Relaxed surfaces of VAuZn2Ni12 (I4/mmm)

Miller indices refer to the conventional cell with roughly a = 7.1 Å, c = 7.1 Å. A slab's termination, or an adsorbate's site, needn't be the most stable one. Unless it was free, the lattice is the bulk crystal's, which may come from another functional.

A (111) slab (5 Au, 60 Ni, 5 V and 10 Zn atoms, net moment 22.1 μB), relaxed in r2SCAN:
80
Lattice="10.0381 0 0 5.0191 8.7531 0 0 0 22.884" pbc="T T F"
Au 10.038 2.925 7.114
Zn 7.527 7.307 7.245
Zn 12.55 7.307 7.245
Ni 1.275 0.723 7.387
Ni 8.764 0.723 7.387
Ni 3.776 0.753 7.412
Ni 6.263 0.753 7.412
Ni 2.561 2.934 7.393
V 5.019 2.945 7.438
Ni 7.477 2.934 7.393
Ni 3.741 5.092 7.373
Ni 6.297 5.092 7.373
Ni 8.776 5.149 7.385
Ni 11.301 5.149 7.385
Ni 10.038 7.321 7.398
Ni 5.019 7.359 7.356
Ni 5.019 1.53 9.343
Zn 2.51 1.491 9.411
Zn 7.528 1.491 9.411
Ni 10.038 1.497 9.396
Ni 3.74 3.645 9.377
Ni 6.298 3.645 9.377
Ni 8.804 3.701 9.383
Ni 11.273 3.701 9.383
Au 5.019 5.872 9.423
Ni 7.596 5.884 9.389
V 10.038 5.871 9.373
Ni 12.48 5.884 9.389
Ni 8.765 8.022 9.353
Ni 11.312 8.022 9.353
Ni 6.291 8.097 9.397
Ni 13.786 8.097 9.397
Ni 2.446 0.06 11.442
Au 5.019 0.06 11.442
Ni 7.592 0.06 11.442
V 10.038 0.06 11.442
Ni 8.775 2.219 11.395
Ni 11.302 2.219 11.395
Zn 7.529 4.436 11.442
Zn 12.548 4.436 11.442
Ni 10.038 4.48 11.371
Ni 8.776 6.585 11.424
Ni 11.3 6.585 11.424
Ni 3.757 2.287 11.46
Ni 6.281 2.287 11.46
Ni 5.019 4.392 11.513
Ni 6.282 6.653 11.489
Ni 13.794 6.653 11.489
Ni 1.271 0.776 13.487
Ni 8.767 0.776 13.487
Ni 3.746 0.851 13.531
Ni 6.292 0.851 13.531
Ni 2.577 2.988 13.495
V 5.019 3.001 13.511
Ni 7.461 2.988 13.495
Au 10.038 3.001 13.461
Ni 3.785 5.171 13.501
Ni 6.254 5.171 13.501
Ni 8.759 5.227 13.507
Ni 11.318 5.227 13.507
Ni 10.038 7.342 13.541
Ni 5.019 7.375 13.488
Zn 7.529 7.381 13.473
Zn 12.547 7.381 13.473
V 10.038 5.927 15.446
Ni 10.038 1.513 15.528
Ni 5.019 1.551 15.486
Ni 3.757 3.723 15.499
Ni 6.281 3.723 15.499
Ni 8.76 3.78 15.511
Ni 11.316 3.78 15.511
Ni 7.58 5.938 15.491
Ni 12.496 5.938 15.491
Ni 6.294 8.149 15.497
Ni 8.795 8.119 15.472
Ni 11.282 8.119 15.472
Ni 13.783 8.149 15.497
Zn 2.508 1.565 15.639
Zn 7.53 1.565 15.639
Au 5.019 5.948 15.77

A (101) slab (3 Au, 36 Ni, 3 V and 6 Zn atoms, net moment 13.3 μB), relaxed in r2SCAN with the first 16 atoms held:
48
Lattice="6.1683 0 0 2.0843 5.8054 0 0 0 28.4232" pbc="T T F"
Ni 4.091 0.656 12.328
Ni 6.074 2.12 12.325
Ni 2 3.629 12.328
Ni 4.048 5 12.325
Ni 6.12 4.305 13.521
Ni 1.964 1.381 13.596
Zn 4.042 2.843 13.558
V 8.168 5.746 13.558
Ni 4.036 0.686 14.792
Ni 6.084 2.057 14.789
Ni 2.009 3.566 14.792
Ni 3.992 5.031 14.789
Zn 1.957 1.377 16.081
Ni 3.99 2.807 16.098
Au 6.084 4.28 16.081
Ni 8.178 5.753 16.063
Ni 4.031 0.748 7.39
Ni 6.076 2.203 7.386
Ni 2.066 3.541 7.39
Ni 4.126 4.974 7.386
Ni 2.001 1.407 8.446
Zn 8.207 5.774 8.419
Ni 6.147 4.324 8.507
V 4.069 2.862 8.581
Ni 4.103 0.673 9.76
Ni 6.073 2.148 9.757
Ni 2.02 3.634 9.76
Ni 4.074 4.99 9.757
Au 2 1.407 11.033
Ni 4.092 2.879 11.032
Zn 6.121 4.306 11.038
Ni 8.156 5.738 11.043
Ni 3.991 0.702 17.37
Ni 6.048 2.066 17.366
Ni 2.01 3.519 17.37
Ni 3.988 4.994 17.366
Ni 1.955 1.376 18.602
V 4.005 2.817 18.616
Ni 6.032 4.243 18.633
Zn 8.111 5.706 18.566
Ni 3.976 0.609 19.844
Ni 6.045 2.076 19.841
Ni 1.917 3.536 19.844
Ni 3.996 4.988 19.841
Ni 3.997 2.812 20.949
Ni 8.067 5.675 20.992
Zn 6.024 4.238 21.105
Au 1.907 1.342 21.29

A (110) slab (3 Au, 36 Ni, 3 V and 6 Zn atoms, net moment 13 μB), relaxed in r2SCAN with the first 16 atoms held:
48
Lattice="6.1683 0 0 -1.9997 5.8351 0 0 0 28.4333" pbc="T T F"
Ni 2.084 2.918 12.299
Ni 0 0 12.421
Zn 4.126 1.459 12.36
Zn 0.042 4.376 12.36
Ni 2.048 0.692 13.605
Ni -0.01 2.162 13.605
Ni 4.178 3.673 13.605
Ni 2.12 5.143 13.605
V 0 0 14.87
Ni 4.176 1.423 14.87
Au 2.084 2.918 14.87
Ni -0.007 4.412 14.87
Ni 2.048 0.692 16.134
Ni -0.01 2.162 16.134
Ni 4.178 3.673 16.134
Ni 2.12 5.143 16.134
Ni 0 0 7.361
Zn 4.113 1.468 7.371
Zn 0.055 4.367 7.371
Ni 2.084 2.918 7.531
Ni 2.092 0.723 8.563
Ni 0.006 2.213 8.563
Ni 4.163 3.622 8.563
Ni 2.077 5.112 8.563
Au 0 0 9.847
V 2.084 2.918 9.829
Ni 4.062 1.505 9.866
Ni 0.107 4.33 9.866
Ni 2.092 0.752 11.117
Ni 0.033 2.222 11.117
Ni 4.136 3.613 11.117
Ni 2.077 5.084 11.117
Ni 0 0 17.369
Zn 4.118 1.464 17.364
Ni 2.084 2.918 17.423
Zn 0.05 4.371 17.364
Ni 2.065 0.737 18.609
Ni 0.027 2.192 18.609
Ni 4.141 3.643 18.609
Ni 2.103 5.098 18.609
V 2.084 2.918 19.796
Ni 4.122 1.462 19.853
Ni 0.047 4.373 19.853
Au 0 0 20.126
Ni 2.171 0.845 21.005
Ni 0.095 2.328 21.005
Ni 4.074 3.507 21.005
Ni 1.997 4.991 21.005

A (112) slab (4 Au, 48 Ni, 4 V and 8 Zn atoms, net moment 18 μB), relaxed in r2SCAN with the first 24 atoms held:
64
Lattice="6.1683 0 0 0 10.0381 0 0 0 25.5627" pbc="T T F"
Ni 4.094 3.755 10.936
Ni 4.094 6.284 10.936
Ni 4.048 1.265 11
Ni 4.048 8.774 11
V 2 0 11.692
Ni 2 2.448 11.692
Au 2 5.019 11.692
Ni 2 7.59 11.692
Ni 6.12 1.265 12.384
Ni 6.074 3.755 12.448
Ni 6.074 6.284 12.448
Ni 6.12 8.774 12.384
Ni 3.992 0 13.115
Zn 4.042 2.51 13.151
Ni 4.091 5.019 13.186
Zn 4.042 7.529 13.151
Ni 2.009 1.265 13.854
Ni 1.964 3.755 13.918
Ni 1.964 6.284 13.918
Ni 2.009 8.774 13.854
Au 6.084 0 14.609
Ni 6.084 2.571 14.609
V 6.084 5.019 14.609
Ni 6.084 7.468 14.609
Zn 2.049 2.516 7.382
Zn 2.049 7.523 7.382
Ni 1.791 0 7.471
Ni 1.969 5.019 7.501
Ni 6.164 1.337 8.128
Ni 6.138 3.781 8.138
Ni 6.138 6.257 8.138
Ni 6.164 8.702 8.128
Au 4.075 0 8.51
Ni 4.112 2.586 8.79
V 4.055 5.019 8.841
Ni 4.112 7.452 8.79
Ni 2.035 1.256 9.546
Ni 2.045 3.734 9.491
Ni 2.045 6.305 9.491
Ni 2.035 8.782 9.546
Ni 6.123 0 10.247
Ni 6.063 5.019 10.217
Zn 6.135 2.508 10.274
Zn 6.135 7.53 10.274
Ni 4.044 3.792 15.329
Ni 4.044 6.247 15.329
Ni 3.999 1.281 15.357
Ni 3.999 8.757 15.357
Zn 1.938 2.502 16.009
Ni 1.945 5.019 16.047
Zn 1.938 7.536 16.009
Ni 2.002 0 16.077
Ni 6.075 3.738 16.785
Ni 6.075 6.3 16.785
Ni 6.048 1.256 16.88
Ni 6.048 8.782 16.88
V 4.02 0 17.376
Ni 4.002 2.473 17.459
Ni 4.002 7.565 17.459
Au 4.103 5.019 17.79
Ni 1.995 1.23 18.105
Ni 1.951 3.722 18.081
Ni 1.951 6.316 18.081
Ni 1.995 8.808 18.105
